Relaxed surfaces of H3Tc2W2 (Pbam)

Miller indices refer to the conventional cell with roughly a = 4.6 Å, b = 10.0 Å, c = 2.9 Å. A slab's termination, or an adsorbate's site, needn't be the most stable one. Unless it was free, the lattice is the bulk crystal's, which may come from another functional.

A (010) slab (12 H, 8 Tc and 8 W atoms), relaxed in r2SCAN:
28
Lattice="2.885 0 0 0 4.5812 0 0 0 34.5211" pbc="T T F"
H 0 2.519 7.551
W 1.443 3.527 8.374
Tc 0 1.065 8.973
H 1.443 2.11 9.689
Tc 0 3.482 10.645
W 1.443 1.086 11.411
H 0 2.235 12.294
H 0 4.546 12.379
W 1.443 3.378 13.179
Tc 0 1.163 13.951
H 1.443 0.002 14.778
Tc 0 3.417 15.615
W 1.443 1.199 16.389
H 0 0.046 17.24
H 0 2.337 17.282
W 1.443 3.489 18.132
Tc 0 1.126 18.906
H 1.443 2.292 19.743
Tc 0 3.453 20.571
W 1.443 1.088 21.342
H 0 2.256 22.142
H 0 4.526 22.227
W 1.443 3.376 23.11
Tc 0 1.191 23.876
H 1.443 4.4 24.832
Tc 0 3.356 25.548
W 1.443 1.236 26.147
H 0 0.229 26.971

A (010) slab (12 H, 8 Tc and 8 W atoms), relaxed in r2SCAN with the first 14 atoms held:
28
Lattice="2.885 0 0 0 4.5812 0 0 0 33.7181" pbc="T T F"
H 0 2.244 12.327
H 0 4.534 12.373
W 1.443 3.382 13.223
Tc 0 1.166 13.995
H 1.443 0 14.828
Tc 0 3.415 15.662
W 1.443 1.199 16.434
H 0 0.047 17.284
H 0 2.337 17.33
W 1.443 3.49 18.179
Tc 0 1.125 18.952
H 1.443 2.291 19.785
Tc 0 3.456 20.619
W 1.443 1.091 21.391
H 0 0.003 7.512
H 0 2.437 7.596
W 1.443 3.516 8.399
Tc 0 1.108 9.012
H 1.443 2.124 9.762
Tc 0 3.471 10.688
W 1.443 1.087 11.476
H 0 2.262 22.199
H 0 4.525 22.267
W 1.443 3.382 23.155
Tc 0 1.182 23.914
H 1.443 4.36 24.897
Tc 0 3.343 25.607
W 1.443 1.24 26.161

A (110) slab (36 H, 24 Tc and 24 W atoms), relaxed in r2SCAN:
84
Lattice="5.77 0 0 0 10.921 0 0 0 27.2159" pbc="T T F"
H 0.02 7.8 6.875
H 2.865 7.8 6.875
H 1.443 0.167 7.484
H 1.443 5.367 7.6
W 1.443 7.259 8.022
W 4.328 7.275 8.01
Tc 2.947 1.05 8.275
Tc 5.708 1.05 8.275
H 2.91 3.198 8.363
H 5.745 3.198 8.363
Tc 2.919 5.176 8.779
Tc 5.736 5.176 8.779
W 1.443 9.967 9.121
W 4.328 9.99 9.231
W 1.443 2.83 9.661
W 4.328 2.86 9.688
Tc 2.886 7.653 10.088
Tc 5.769 7.653 10.088
H 2.889 4.063 10.483
H 5.767 4.063 10.483
H 0.053 9.507 10.523
H 2.832 9.507 10.523
Tc 0.003 0.664 10.802
Tc 2.882 0.664 10.802
W 1.443 5.422 11.068
W 4.328 5.44 11.131
H 1.443 1.987 11.487
H 4.328 1.965 11.495
H 1.443 7.386 11.668
H 4.328 7.384 11.683
W 4.328 9.355 11.947
W 1.443 9.353 11.972
Tc -0.001 3.148 12.218
Tc 2.886 3.148 12.218
H 0.011 5.137 12.499
H 2.874 5.137 12.499
H 0 10.65 12.609
H 2.885 10.65 12.609
Tc 0.002 7.102 12.943
Tc 2.883 7.102 12.943
W 1.443 1.002 13.33
W 4.328 0.998 13.323
W 1.443 4.767 13.893
W 4.328 4.764 13.886
Tc 2.887 9.584 14.273
Tc 5.768 9.584 14.273
H 0 6.037 14.607
H 2.885 6.037 14.607
H 2.896 0.628 14.717
H 5.759 0.628 14.717
Tc 0.001 2.617 14.997
Tc 2.884 2.617 14.997
W 4.328 7.333 15.244
W 1.443 7.332 15.269
H 1.443 9.302 15.533
H 4.328 9.3 15.548
H 1.443 3.8 15.721
H 4.328 3.778 15.728
W 1.443 0.326 16.085
W 4.328 0.343 16.148
Tc 2.888 5.101 16.413
Tc 5.767 5.101 16.413
H 0.004 1.703 16.733
H 2.881 1.703 16.733
H 2.938 7.179 16.693
H 5.717 7.179 16.693
Tc 0.001 9.033 17.127
Tc 2.884 9.033 17.127
W 1.443 2.905 17.528
W 4.328 2.935 17.555
W 1.443 6.696 17.985
W 4.328 6.72 18.095
Tc 0.034 0.589 18.437
Tc 2.851 0.589 18.437
H 0.025 2.567 18.853
H 2.86 2.567 18.853
Tc 0.062 4.715 18.94
Tc 2.823 4.715 18.94
W 1.443 9.411 19.206
W 4.328 9.428 19.194
H 4.328 0.398 19.616
H 4.328 5.598 19.731
H 2.905 8.886 20.341
H 5.75 8.886 20.341

A (100) slab (36 H, 24 Tc and 24 W atoms), relaxed in r2SCAN:
84
Lattice="5.77 0 0 0 9.9137 0 0 0 28.5773" pbc="T T F"
H 0.016 2.467 7.534
H 2.869 2.467 7.534
H 4.328 4.933 7.708
W 4.328 1.642 8.554
W 1.443 1.653 8.562
Tc 0.046 4.175 8.595
Tc 2.839 4.175 8.595
W 1.443 6.516 8.725
W 4.328 6.563 8.689
Tc 0.009 9.078 8.674
Tc 2.876 9.078 8.674
H 2.907 7.492 9.627
H 5.748 7.492 9.627
H 1.443 0.04 9.669
H 4.328 0.032 9.675
H 2.888 2.405 9.697
H 5.767 2.405 9.697
W 1.443 3.355 10.748
W 4.328 3.362 10.72
Tc 2.889 0.844 10.806
Tc 5.766 0.844 10.806
Tc 0 5.78 10.792
Tc 2.885 5.78 10.792
W 1.443 8.289 10.859
W 4.328 8.296 10.859
H 2.886 2.481 11.962
H 5.769 2.481 11.962
H 1.443 4.953 12.015
H 4.328 4.95 12.013
H 2.889 7.439 12.03
H 5.766 7.439 12.03
W 1.443 1.61 13.125
W 4.328 1.611 13.121
Tc 0 4.135 13.183
Tc 2.885 4.135 13.183
W 1.443 6.564 13.229
W 4.328 6.559 13.238
Tc 0.001 9.086 13.161
Tc 2.884 9.086 13.161
H 1.443 0.002 14.297
H 2.889 2.439 14.258
H 5.766 2.439 14.258
H 0.004 7.475 14.319
H 2.881 7.475 14.319
H 4.328 9.912 14.28
W 4.328 3.35 15.349
W 1.443 3.355 15.339
Tc 2.886 0.828 15.416
Tc 5.769 0.828 15.416
Tc 0 5.779 15.394
Tc 2.885 5.779 15.394
W 1.443 8.302 15.456
W 4.328 8.304 15.453
H 0.004 2.474 16.547
H 2.881 2.474 16.547
H 1.443 4.963 16.565
H 4.328 4.961 16.563
H 0.001 7.432 16.616
H 2.884 7.432 16.616
W 1.443 1.617 17.718
W 4.328 1.624 17.718
Tc 0 4.134 17.786
Tc 2.885 4.134 17.786
W 4.328 6.559 17.83
Tc 0.004 9.07 17.771
Tc 2.881 9.07 17.771
W 1.443 6.552 17.857
H 0.003 7.508 18.88
H 2.882 7.508 18.88
H 1.443 9.882 18.903
H 4.328 9.874 18.909
H 0.022 2.422 18.95
H 2.863 2.422 18.95
Tc 2.894 0.836 19.903
Tc 5.761 0.836 19.903
W 1.443 3.351 19.888
W 4.328 3.398 19.852
Tc 2.931 5.739 19.982
Tc 5.724 5.739 19.982
W 1.443 8.271 20.023
W 4.328 8.261 20.016
H 1.443 4.98 20.87
H 2.901 7.447 21.043
H 5.754 7.447 21.043

A (021) slab (30 H, 20 Tc and 20 W atoms), relaxed in r2SCAN:
70
Lattice="4.5812 0 0 0 11.4706 0 0 0 26.3689" pbc="T T F"
H 3.318 1.321 6.581
H 3.553 7.056 6.581
H 0.86 2.251 7.078
H 1.431 7.987 7.078
H 2.043 4.686 7.2
H 0.248 10.421 7.2
W 3.742 2.903 7.613
W 3.13 8.638 7.613
Tc 3.473 5.67 7.793
Tc 3.398 11.405 7.793
Tc 1.131 2.002 8.804
Tc 1.16 7.737 8.804
W 1.123 4.872 8.878
W 1.168 10.608 8.878
Tc 3.396 3.519 9.915
Tc 3.476 9.254 9.915
W 3.556 0.878 10.011
W 3.315 6.613 10.011
H 2.053 2.053 10.586
H 0.238 7.788 10.586
H 2.28 4.908 10.729
H 4.518 4.954 10.731
H 0.01 10.643 10.729
H 2.354 10.69 10.731
Tc 1.157 0.624 11.461
W 1.09 3.509 11.477
Tc 1.133 6.36 11.461
W 1.2 9.245 11.477
Tc 3.425 2.115 12.401
W 3.377 4.989 12.414
Tc 3.447 7.85 12.401
W 3.495 10.725 12.414
H 2.291 0.656 13.184
H 2.242 3.502 13.173
H 4.532 3.545 13.195
H 0 6.391 13.184
H 0.049 9.237 13.173
H 2.339 9.281 13.195
W 1.086 2.058 13.955
Tc 1.134 4.932 13.968
W 1.205 7.793 13.955
Tc 1.157 10.668 13.968
Tc 3.424 0.688 14.908
W 3.381 3.538 14.892
Tc 3.448 6.423 14.908
W 3.491 9.273 14.892
H 2.227 2.093 15.638
H 4.571 2.14 15.64
H 0.063 7.828 15.638
H 2.301 7.875 15.64
H 4.344 4.994 15.783
H 2.528 10.729 15.783
W 1.025 0.434 16.358
W 1.266 6.17 16.358
Tc 1.106 3.528 16.454
Tc 1.185 9.264 16.454
W 3.413 2.175 17.491
W 3.459 7.91 17.491
Tc 3.421 5.045 17.565
Tc 3.45 10.781 17.565
Tc 1.183 1.378 18.576
Tc 1.108 7.113 18.576
W 1.452 4.145 18.756
W 0.839 9.88 18.756
H 4.333 2.361 19.169
H 2.539 8.096 19.169
H 3.15 4.796 19.291
H 3.722 10.531 19.291
H 1.028 5.726 19.788
H 1.263 11.462 19.788
